Relaxed structures from a DFT study of B on Mg's site next to interstitial H in MgO (Fm-3m)

They can include metastable forms, forms that only their symmetry keeps from distorting, and reference structures, such as a clean host or a free molecule. Many lattices were held, and may come from another functional. Learned potentials proposed many of the starting structures, and made any amorphous part.

A supercell with the defect (1 B, 1 H, 38 Mg and 39 O atoms, charge +2), relaxed in r2SCAN:
79
Lattice="-6.3057 4.2038 -6.3057 4.2038 6.3057 -6.3057 6.3057 -4.2038 -6.3057" pbc="T T T"
O 4.302 6.211 -17.083
O 2.137 6.315 -14.75
Mg 2.095 4.225 -14.708
O 4.195 4.219 -14.703
Mg 6.307 4.198 -14.69
O 8.312 2.107 -12.651
Mg 2.035 2.146 -12.609
O 4.149 2.058 -12.607
Mg 6.281 2.119 -12.62
O 0.002 2.196 -12.65
Mg 0 4.22 -12.614
O 2.107 4.229 -12.612
Mg 4.194 4.194 -12.603
O 6.278 4.206 -12.614
O -0.021 6.312 -12.617
Mg 2.114 6.294 -12.611
Mg 0.112 8.301 -12.63
B -1.537 9.947 -12.006
Mg 0.009 2.14 -10.586
Mg 8.37 2.102 -10.588
O 4.207 0.002 -10.521
Mg 6.316 0.012 -10.511
O 8.433 0.01 -10.512
O -2.078 2.077 -10.519
O 2.1 2.086 -10.51
Mg 4.201 2.114 -10.517
O 6.284 2.109 -10.514
Mg -2.1 4.179 -10.516
O -0.002 4.215 -10.5
Mg 2.1 4.216 -10.509
O 4.198 4.224 -10.503
Mg 6.309 4.199 -10.535
O -2.112 6.293 -10.526
Mg -0.004 6.294 -10.501
O 2.099 6.312 -10.507
O -0.011 8.415 -10.514
Mg 2.22 0.027 -10.385
Mg -2.126 8.285 -10.385
Mg -4.184 4.195 -8.456
Mg 4.206 4.183 -8.456
O 4.206 -2.102 -8.421
Mg 6.307 -2.003 -8.407
O 2.088 0.005 -8.397
Mg 4.22 -0.005 -8.384
O 6.309 0.039 -8.427
Mg -2.079 2.087 -8.437
O 0.012 2.075 -8.446
Mg 2.099 2.126 -8.394
O 4.201 2.131 -8.371
Mg 6.31 2.104 -8.435
O -2.135 4.184 -8.373
Mg -0.001 4.193 -8.42
O 2.132 4.221 -8.393
O 6.289 4.219 -8.387
O -4.214 6.277 -8.394
Mg -2.123 6.276 -8.381
O -0.05 6.301 -8.421
Mg 1.998 6.309 -8.406
Mg 0.004 0.006 -8.317
Mg 4.251 -2.152 -6.322
O 0.003 0.02 -6.3
Mg 2.11 -0.021 -6.297
O 4.192 -0.017 -6.305
Mg 4.195 1.99 -6.3
O -2.096 2.117 -6.309
Mg 0.024 2.115 -6.306
O 2.139 2.145 -6.304
Mg -1.996 4.195 -6.297
O 0.007 4.194 -6.314
Mg 2.07 4.276 -6.305
O -4.521 4.117 -6.208
O 4.289 4.526 -6.21
Mg -0.017 0.018 -4.27
O 2.085 -0.006 -4.197
Mg -2.087 2.091 -4.188
O 0.006 2.107 -4.2
Mg 2.087 2.099 -4.211
O -0.016 0.016 -2.131
H -0.215 0.21 -1.197

A supercell with the defect (1 B, 1 H, 38 Mg and 39 O atoms, charge +2), relaxed in HSE06:
79
Lattice="-6.3057 4.2038 -6.3057 4.2038 6.3057 -6.3057 6.3057 -4.2038 -6.3057" pbc="T T T"
O 4.304 6.21 -17.088
O 2.137 6.315 -14.751
Mg 2.095 4.226 -14.708
O 4.195 4.22 -14.703
Mg 6.306 4.198 -14.69
O 8.309 2.108 -12.651
O 0.002 2.199 -12.65
Mg 2.033 2.147 -12.609
O 4.147 2.057 -12.607
Mg 6.28 2.119 -12.62
Mg 0 4.22 -12.614
O 2.108 4.23 -12.613
Mg 4.194 4.194 -12.603
O 6.276 4.206 -12.615
O -0.022 6.312 -12.618
Mg 2.114 6.294 -12.611
Mg 0.113 8.3 -12.631
B -1.533 9.943 -12.002
Mg 0.01 2.141 -10.588
Mg 8.369 2.102 -10.59
O 4.207 0.002 -10.522
Mg 6.316 0.012 -10.511
O 8.433 0.01 -10.512
O -2.078 2.077 -10.519
O 2.1 2.087 -10.51
Mg 4.201 2.115 -10.517
O 6.283 2.109 -10.514
Mg -2.1 4.179 -10.516
O -0.002 4.216 -10.499
Mg 2.1 4.217 -10.509
O 4.198 4.224 -10.503
Mg 6.309 4.199 -10.536
O -2.113 6.292 -10.527
Mg -0.005 6.294 -10.502
O 2.099 6.313 -10.507
O -0.012 8.415 -10.515
Mg 2.221 0.027 -10.384
Mg -2.127 8.284 -10.384
Mg -4.183 4.194 -8.458
Mg 4.207 4.182 -8.458
O 4.205 -2.102 -8.422
Mg 6.308 -2.002 -8.407
O 2.088 0.006 -8.397
Mg 4.22 -0.005 -8.383
O 6.309 0.04 -8.428
Mg -2.078 2.087 -8.438
O 0.012 2.074 -8.446
Mg 2.098 2.127 -8.394
O 4.201 2.131 -8.371
Mg 6.31 2.105 -8.436
O -2.135 4.183 -8.373
Mg -0.001 4.193 -8.42
O 2.133 4.221 -8.392
O 6.289 4.219 -8.387
O -4.214 6.276 -8.394
Mg -2.124 6.275 -8.38
O -0.051 6.301 -8.422
Mg 1.996 6.31 -8.406
Mg 0.004 0.006 -8.315
Mg 4.252 -2.153 -6.322
O 0.003 0.021 -6.3
Mg 2.111 -0.021 -6.297
O 4.191 -0.017 -6.305
Mg 4.195 1.988 -6.299
O -2.096 2.117 -6.309
Mg 0.024 2.115 -6.306
O 2.14 2.146 -6.304
Mg -1.995 4.195 -6.296
O 0.007 4.193 -6.314
Mg 2.069 4.278 -6.305
O -4.525 4.115 -6.206
O 4.291 4.531 -6.207
Mg -0.017 0.019 -4.271
O 2.085 -0.006 -4.197
Mg -2.088 2.091 -4.188
O 0.007 2.107 -4.2
Mg 2.087 2.099 -4.211
O -0.015 0.016 -2.127
H -0.209 0.204 -1.195

A supercell with the defect (1 B, 1 H, 38 Mg and 39 O atoms, charge +2), relaxed in PBEsol:
79
Lattice="-6.3057 4.2038 -6.3057 4.2038 6.3057 -6.3057 6.3057 -4.2038 -6.3057" pbc="T T T"
O 4.297 6.217 -17.082
O 2.137 6.313 -14.752
Mg 2.095 4.222 -14.708
O 4.197 4.219 -14.702
Mg 6.308 4.198 -14.69
O 8.325 2.106 -12.653
O 0.001 2.182 -12.652
Mg 2.037 2.142 -12.609
O 4.149 2.059 -12.606
Mg 6.283 2.117 -12.621
Mg -0.001 4.216 -12.615
O 2.107 4.227 -12.612
Mg 4.195 4.194 -12.602
O 6.281 4.205 -12.614
O -0.021 6.31 -12.618
Mg 2.115 6.294 -12.612
Mg 0.11 8.303 -12.63
B -1.545 9.955 -12.013
Mg 0.009 2.136 -10.585
Mg 8.374 2.101 -10.587
O 4.209 0.002 -10.522
Mg 6.317 0.012 -10.513
O 8.434 0.009 -10.513
O -2.078 2.077 -10.518
O 2.1 2.085 -10.511
Mg 4.203 2.116 -10.515
O 6.286 2.108 -10.516
Mg -2.101 4.178 -10.515
O -0.002 4.213 -10.501
Mg 2.1 4.214 -10.509
O 4.199 4.225 -10.501
Mg 6.31 4.199 -10.533
O -2.111 6.291 -10.527
Mg -0.004 6.293 -10.503
O 2.099 6.312 -10.508
O -0.014 8.418 -10.519
Mg 2.218 0.026 -10.387
Mg -2.125 8.287 -10.388
Mg -4.188 4.196 -8.45
Mg 4.206 4.187 -8.451
O 4.204 -2.102 -8.424
Mg 6.307 -2.007 -8.41
O 2.088 0.005 -8.396
Mg 4.22 -0.005 -8.385
O 6.309 0.038 -8.427
Mg -2.08 2.088 -8.436
O 0.012 2.074 -8.447
Mg 2.099 2.125 -8.396
O 4.202 2.131 -8.372
Mg 6.312 2.104 -8.435
O -2.135 4.185 -8.373
Mg 0 4.193 -8.42
O 2.131 4.219 -8.394
O 6.29 4.22 -8.387
O -4.213 6.278 -8.394
Mg -2.122 6.277 -8.382
O -0.049 6.301 -8.422
Mg 2.001 6.309 -8.41
Mg 0.005 0.005 -8.323
Mg 4.25 -2.152 -6.322
O 0.004 0.019 -6.301
Mg 2.11 -0.02 -6.297
O 4.193 -0.02 -6.304
Mg 4.197 1.994 -6.3
O -2.095 2.118 -6.309
Mg 0.024 2.114 -6.307
O 2.14 2.145 -6.304
Mg -2.001 4.196 -6.297
O 0.009 4.195 -6.314
Mg 2.074 4.273 -6.305
O -4.522 4.123 -6.214
O 4.284 4.526 -6.216
Mg -0.017 0.018 -4.266
O 2.084 -0.006 -4.195
Mg -2.087 2.092 -4.191
O 0.007 2.106 -4.201
Mg 2.088 2.098 -4.21
O -0.02 0.02 -2.117
H -0.232 0.226 -1.168

A supercell with the defect (1 B, 1 H, 38 Mg and 39 O atoms, charge +2), relaxed in RPBE:
79
Lattice="-6.3057 4.2038 -6.3057 4.2038 6.3057 -6.3057 6.3057 -4.2038 -6.3057" pbc="T T T"
O 4.294 6.219 -17.081
O 2.137 6.313 -14.754
Mg 2.095 4.221 -14.708
O 4.197 4.22 -14.703
Mg 6.308 4.198 -14.69
O 8.33 2.106 -12.651
O 0.001 2.177 -12.65
Mg 2.037 2.141 -12.608
O 4.147 2.059 -12.606
Mg 6.283 2.116 -12.62
Mg -0.002 4.215 -12.614
O 2.106 4.227 -12.612
Mg 4.195 4.194 -12.602
O 6.282 4.205 -12.613
O -0.021 6.311 -12.618
Mg 2.115 6.294 -12.614
Mg 0.11 8.303 -12.63
B -1.545 9.955 -12.014
Mg 0.008 2.134 -10.584
Mg 8.375 2.101 -10.586
O 4.209 0.002 -10.522
Mg 6.317 0.011 -10.513
O 8.434 0.008 -10.512
O -2.079 2.077 -10.517
O 2.1 2.085 -10.51
Mg 4.203 2.116 -10.513
O 6.286 2.108 -10.515
Mg -2.102 4.179 -10.514
O -0.002 4.213 -10.501
Mg 2.099 4.213 -10.509
O 4.199 4.226 -10.501
Mg 6.31 4.2 -10.532
O -2.111 6.291 -10.527
Mg -0.003 6.293 -10.503
O 2.099 6.312 -10.507
O -0.013 8.418 -10.519
Mg 2.218 0.026 -10.388
Mg -2.124 8.287 -10.389
O 4.204 -2.101 -8.424
Mg 6.305 -2.008 -8.408
O 2.088 0.006 -8.397
Mg 4.22 -0.004 -8.385
O 6.309 0.038 -8.426
Mg -2.08 2.089 -8.436
O 0.012 2.074 -8.449
Mg 2.099 2.125 -8.396
O 4.203 2.131 -8.372
Mg 6.313 2.105 -8.435
Mg -4.188 4.197 -8.448
O -2.135 4.185 -8.373
Mg -0.001 4.193 -8.419
O 2.132 4.219 -8.393
Mg 4.206 4.186 -8.448
O 6.289 4.22 -8.386
O -4.213 6.278 -8.394
Mg -2.122 6.279 -8.383
O -0.05 6.301 -8.421
Mg 2.002 6.309 -8.408
Mg 0.004 0.004 -8.328
Mg 4.249 -2.152 -6.322
O 0.004 0.02 -6.303
Mg 2.11 -0.018 -6.297
O 4.193 -0.019 -6.304
Mg 4.198 1.999 -6.3
O -2.095 2.118 -6.31
Mg 0.024 2.114 -6.309
O 2.14 2.147 -6.304
Mg -2.007 4.197 -6.297
O 0.008 4.195 -6.314
Mg 2.075 4.272 -6.305
O -4.517 4.125 -6.217
O 4.282 4.521 -6.219
Mg -0.017 0.018 -4.268
O 2.084 -0.005 -4.194
Mg -2.087 2.093 -4.191
O 0.006 2.106 -4.2
Mg 2.088 2.098 -4.209
O -0.02 0.02 -2.115
H -0.228 0.222 -1.176
